Relaxed structures: P3121 Te(10-10) on I-42d CuInSe2(101)

3 cells of Te(10-10) on 2 of CuInSe2(101), with [0001] along [010]; the film is strained by −2.8% and −3.2% in the plane and +4.2% along its normal. The learned potential PET-MAD placed the film on the substrate, for up to three pairs of terminations. DFT then relaxed up to 6 Å on each side of the interface, with the rest of the substrate held and the rest of the film rigid, and the same atoms of each slab alone.

The interface (Cu20In20Se40Te54), relaxed in r2SCAN+rVV10:
134
Lattice="5.7861 0 0 0 12.9748 0 0 0 64" pbc="T T F"
Se 1.385 5.8 7.199
Se 4.278 12.288 7.199
Se 4.601 3.359 8.367
Se 1.708 9.846 8.367
In 3.33 1.174 8.574
In 0.437 7.661 8.574
In 2.916 5.156 9.141
In 0.023 11.643 9.141
Se 1.32 0.78 10.102
Se 4.214 7.267 10.102
Cu 5.642 2.715 10.424
Cu 2.749 9.202 10.424
Se 1.292 4.567 11.136
Se 4.185 11.055 11.136
Cu 2.911 0.029 11.765
Cu 0.018 6.517 11.765
Se 4.328 1.921 12.293
Se 1.435 8.408 12.293
In 2.893 3.944 13.088
In 0 10.431 13.088
Se 4.514 5.888 13.735
Se 1.621 12.376 13.735
In 0 1.345 14.382
In 2.893 7.833 14.382
Se 1.446 3.368 15.186
Se 4.34 9.855 15.186
Cu 0 5.234 15.677
Cu 2.893 11.721 15.677
Se 4.165 0.691 16.324
Se 1.272 7.178 16.324
Cu 2.893 2.635 16.972
Cu 0 9.123 16.972
Se 4.34 4.502 17.463
Se 1.446 10.989 17.463
In 0 0.037 18.266
In 2.893 6.524 18.266
Se 1.621 1.981 18.914
Se 4.514 8.469 18.914
In 0 3.926 19.561
In 2.893 10.413 19.561
Se 1.446 5.948 20.365
Se 4.34 12.435 20.365
Cu 2.893 1.327 20.856
Cu 0 7.814 20.856
Se 4.165 3.271 21.503
Se 1.272 9.759 21.503
Cu 2.893 5.216 22.151
Cu 0 11.703 22.151
Se 1.446 0.595 22.641
Se 4.34 7.082 22.641
In 0 2.617 23.445
In 2.893 9.104 23.445
Se 1.621 4.561 24.093
Se 4.514 11.049 24.093
In 2.893 0.018 24.74
In 0 6.506 24.74
Se 4.34 2.041 25.544
Se 1.446 8.528 25.544
Cu 2.893 3.907 26.035
Cu 0 10.395 26.035
Se 4.165 5.851 26.682
Se 1.272 12.339 26.682
Cu 0 1.299 27.313
Cu 2.878 7.794 27.342
Se 1.442 3.173 27.786
Se 4.336 9.653 27.806
In 0.008 5.183 28.604
In 2.89 11.655 28.632
Se 4.527 0.646 29.248
Se 1.531 7.182 29.257
In 2.866 2.567 29.873
In 5.643 9.095 30.014
Se 4.397 4.558 30.731
Se 1.334 11.173 30.692
Cu 3.22 6.583 30.756
Cu 0.194 0.296 31.112
Se 4.003 8.459 31.89
Se 1.735 1.857 32.014
Cu 0.146 3.524 32.235
Cu 2.67 10.332 32.428
Te 4.871 0.23 33.435
Te 5.681 8.824 34.375
Te 5.525 4.683 34.458
Te 3.11 11.308 34.715
Te 3.523 2.898 35.294
Te 1.04 0.147 35.414
Te 3.579 7.231 35.482
Te 1.711 4.621 36.555
Te 1.642 8.979 36.594
Te 5.433 2.4 38.407
Te 5.42 6.797 38.374
Te 5.394 11.107 38.418
Te 3.439 0.675 39.46
Te 3.439 5 39.46
Te 3.439 9.324 39.46
Te 1.511 2.462 40.514
Te 1.511 6.787 40.514
Te 1.511 11.112 40.514
Te 5.373 0.304 42.434
Te 5.373 4.629 42.434
Te 5.373 8.954 42.434
Te 3.439 2.837 43.492
Te 3.439 7.162 43.492
Te 3.439 11.487 43.492
Te 1.511 0.299 44.546
Te 1.511 4.624 44.546
Te 1.511 8.949 44.546
Te 5.373 2.467 46.467
Te 5.373 6.792 46.467
Te 5.373 11.117 46.467
Te 3.439 0.675 47.524
Te 3.439 5 47.524
Te 3.439 9.324 47.524
Te 1.511 2.462 48.578
Te 1.511 6.787 48.578
Te 1.511 11.112 48.578
Te 5.373 0.304 50.499
Te 5.373 4.629 50.499
Te 5.373 8.954 50.499
Te 3.439 2.837 51.557
Te 3.439 7.162 51.557
Te 3.439 11.487 51.557
Te 1.457 0.275 52.612
Te 1.457 4.6 52.612
Te 1.457 8.925 52.612
Te 5.114 2.417 54.647
Te 5.114 6.742 54.647
Te 5.114 11.067 54.647
Te 3.166 0.635 55.784
Te 3.166 4.96 55.784
Te 3.166 9.285 55.784
Te 1.183 2.373 56.755
Te 1.183 6.698 56.755
Te 1.183 11.023 56.755

The strained slab of P3121 Te(10-10) alone (Te54), relaxed in r2SCAN+rVV10:
54
Lattice="5.7861 0 0 0 12.9748 0 0 0 35.84" pbc="T T F"
Te 5.62 0.247 6.729
Te 5.62 4.573 6.73
Te 5.621 8.898 6.729
Te 3.637 2.826 7.721
Te 3.639 7.152 7.724
Te 3.638 11.477 7.722
Te 1.694 0.29 8.799
Te 1.695 4.616 8.799
Te 1.694 8.94 8.799
Te 5.392 2.477 10.816
Te 5.392 6.802 10.816
Te 5.392 11.126 10.816
Te 3.401 0.718 11.871
Te 3.401 5.043 11.871
Te 3.401 9.368 11.871
Te 1.474 2.505 12.925
Te 1.474 6.83 12.925
Te 1.474 11.155 12.925
Te 5.336 0.348 14.846
Te 5.336 4.673 14.846
Te 5.336 8.998 14.846
Te 3.401 2.881 15.903
Te 3.401 7.205 15.903
Te 3.401 11.53 15.903
Te 1.474 0.343 16.957
Te 1.474 4.668 16.957
Te 1.474 8.993 16.957
Te 5.336 2.51 18.878
Te 5.336 6.835 18.878
Te 5.336 11.16 18.878
Te 3.401 0.718 19.936
Te 3.401 5.043 19.936
Te 3.401 9.368 19.936
Te 1.474 2.505 20.989
Te 1.474 6.83 20.989
Te 1.474 11.155 20.989
Te 5.336 0.348 22.91
Te 5.336 4.673 22.91
Te 5.336 8.998 22.91
Te 3.401 2.881 23.968
Te 3.401 7.205 23.968
Te 3.401 11.53 23.968
Te 1.42 0.318 25.023
Te 1.42 4.643 25.023
Te 1.42 8.968 25.023
Te 5.077 2.46 27.058
Te 5.077 6.785 27.058
Te 5.077 11.11 27.058
Te 3.128 0.679 28.195
Te 3.128 5.004 28.195
Te 3.128 9.329 28.195
Te 1.145 2.417 29.167
Te 1.145 6.742 29.167
Te 1.145 11.066 29.167

The interface (Cu20In20Se40Te54), relaxed in r2SCAN+rVV10:
134
Lattice="5.7861 0 0 0 12.9748 0 0 0 64" pbc="T T F"
Se 1.609 2.059 7.322
Se 4.502 8.546 7.322
Cu 0.001 0.68 8.096
Cu 2.894 7.167 8.096
Cu 0.295 3.376 8.691
Cu 3.188 9.863 8.691
Se 1.304 5.729 8.87
Se 4.197 12.217 8.87
In 2.775 1.387 9.514
In 5.669 7.874 9.514
Se 4.431 3.284 10.329
Se 1.538 9.772 10.329
In 2.871 5.309 10.918
In 5.764 11.796 10.918
Se 1.455 0.802 11.72
Se 4.348 7.289 11.72
Cu 0 2.654 12.212
Cu 2.893 9.141 12.212
Se 1.272 4.598 12.859
Se 4.165 11.085 12.859
Cu 2.893 0.055 13.507
Cu 0 6.542 13.507
Se 4.34 1.922 13.998
Se 1.446 8.409 13.998
In 2.893 3.944 14.802
In 0 10.431 14.802
Se 4.514 5.888 15.449
Se 1.621 12.376 15.449
In 0 1.345 16.096
In 2.893 7.833 16.096
Se 1.446 3.368 16.9
Se 4.34 9.855 16.9
Cu 0 5.234 17.391
Cu 2.893 11.721 17.391
Se 4.165 0.691 18.038
Se 1.272 7.178 18.038
Cu 2.893 2.635 18.686
Cu 0 9.123 18.686
Se 4.34 4.502 19.177
Se 1.446 10.989 19.177
In 0 0.037 19.98
In 2.893 6.524 19.98
Se 1.621 1.981 20.628
Se 4.514 8.469 20.628
In 0 3.926 21.275
In 2.893 10.413 21.275
Se 1.446 5.948 22.079
Se 4.34 12.435 22.079
Cu 2.893 1.327 22.57
Cu 0 7.814 22.57
Se 4.165 3.271 23.217
Se 1.272 9.759 23.217
Cu 2.893 5.216 23.864
Cu 0 11.703 23.864
Se 1.446 0.595 24.355
Se 4.34 7.082 24.355
In 0 2.617 25.159
In 2.893 9.104 25.159
Se 1.621 4.561 25.807
Se 4.514 11.049 25.807
In 2.893 0.018 26.454
In 0 6.506 26.454
Se 4.37 2.01 27.256
Se 1.476 8.502 27.273
Cu 2.957 3.896 27.689
Cu 0.003 10.358 27.746
Se 4.179 5.836 28.401
Se 1.263 12.322 28.374
Cu 5.741 1.268 29.116
Cu 2.861 7.746 29.118
Se 1.477 3.133 29.416
Se 4.394 9.575 29.552
In 0.094 5.167 30.264
In 2.954 11.67 30.253
Se 4.503 0.612 31.049
Se 1.74 6.996 31.09
In 2.822 2.525 31.571
In 0.189 9.038 31.576
Se 4.547 4.387 32.389
Se 1.723 10.939 32.364
Te 0.572 2.483 33.454
Te 5.165 7.533 34.165
Te 5.311 11.719 34.436
Te 1.731 4.734 35.008
Te 1.26 9.247 35.42
Te 1.646 0.675 35.607
Te 3.598 2.955 36.113
Te 3.139 7.249 36.331
Te 3.477 11.538 36.505
Te 5.273 0.813 38.246
Te 5.239 5.049 38.234
Te 5.24 9.399 38.197
Te 1.435 2.567 39.306
Te 1.435 6.892 39.306
Te 1.435 11.217 39.306
Te 3.363 0.779 40.36
Te 3.363 5.104 40.36
Te 3.363 9.429 40.36
Te 5.287 2.937 42.281
Te 5.287 7.262 42.281
Te 5.287 11.587 42.281
Te 1.435 0.404 43.339
Te 1.435 4.729 43.339
Te 1.435 9.054 43.339
Te 3.363 2.942 44.392
Te 3.363 7.267 44.392
Te 3.363 11.592 44.392
Te 5.287 0.774 46.313
Te 5.287 5.099 46.313
Te 5.287 9.424 46.313
Te 1.435 2.567 47.371
Te 1.435 6.892 47.371
Te 1.435 11.217 47.371
Te 3.363 0.779 48.424
Te 3.363 5.104 48.424
Te 3.363 9.429 48.424
Te 5.287 2.937 50.345
Te 5.287 7.262 50.345
Te 5.287 11.587 50.345
Te 1.435 0.404 51.403
Te 1.435 4.729 51.403
Te 1.435 9.054 51.403
Te 3.417 2.966 52.458
Te 3.417 7.291 52.458
Te 3.417 11.616 52.458
Te 5.546 0.825 54.493
Te 5.546 5.149 54.493
Te 5.546 9.474 54.493
Te 1.709 2.606 55.63
Te 1.709 6.931 55.63
Te 1.709 11.256 55.63
Te 3.692 0.868 56.602
Te 3.692 5.193 56.602
Te 3.692 9.518 56.602
